Relaxed structures: MnFeGe

The amount of Si in MnFeGe was varied, by putting it in place of one Ge atom in cells of 24 and 12 atoms. In each cell the atoms and the lattice relaxed.

Si substituting for Ge in MnFeGe (Pnma), 12.5% Si, spin-polarized, relaxed in PBEsol:
24
Lattice="0 -6.3668 0 6.3473 0 -0.013 -0.0152 3.1834 7.4633" pbc="T T T"
Fe 3.98 -5.571 0.54
Fe 3.968 -2.388 0.506
Ge 1.552 -5.571 0.986
Ge 1.554 -2.388 1.016
Mn 5.972 -3.997 1.256
Mn 5.972 -0.778 1.256
Mn 2.855 -4.015 2.499
Mn 2.855 -0.76 2.499
Ge 4.719 -2.388 2.732
Si 4.739 0.796 2.718
Fe 0.782 -2.388 3.22
Fe 0.765 0.796 3.194
Fe 5.525 -4.015 4.215
Fe 5.525 -0.76 4.215
Ge 1.606 -3.989 4.72
Ge 1.606 -0.786 4.72
Mn 3.526 0.796 4.913
Mn 3.506 -2.388 4.962
Mn 0.345 -2.388 6.209
Mn 0.341 0.796 6.234
Ge 4.78 -0.799 6.452
Ge 4.78 2.39 6.452
Fe 2.367 -0.789 6.944
Fe 2.367 2.38 6.944

Si substituting for Ge in MnFeGe (Pnma), 25% Si, spin-polarized, relaxed in PBEsol:
12
Lattice="0 -3.1606 0 -6.3434 0 0.0232 0.0272 0 -7.4529" pbc="T T T"
Fe -2.342 -2.37 -6.893
Ge -4.762 -2.37 -6.426
Mn -0.368 -0.79 -6.161
Mn -3.427 -0.79 -4.927
Si -1.583 -2.37 -4.716
Fe -5.565 -2.37 -4.24
Fe -0.82 -0.79 -3.244
Ge -4.726 -0.79 -2.726
Mn -2.809 -2.37 -2.533
Mn -5.981 -2.37 -1.215
Ge -1.553 -0.79 -0.996
Fe -3.96 -0.79 -0.502
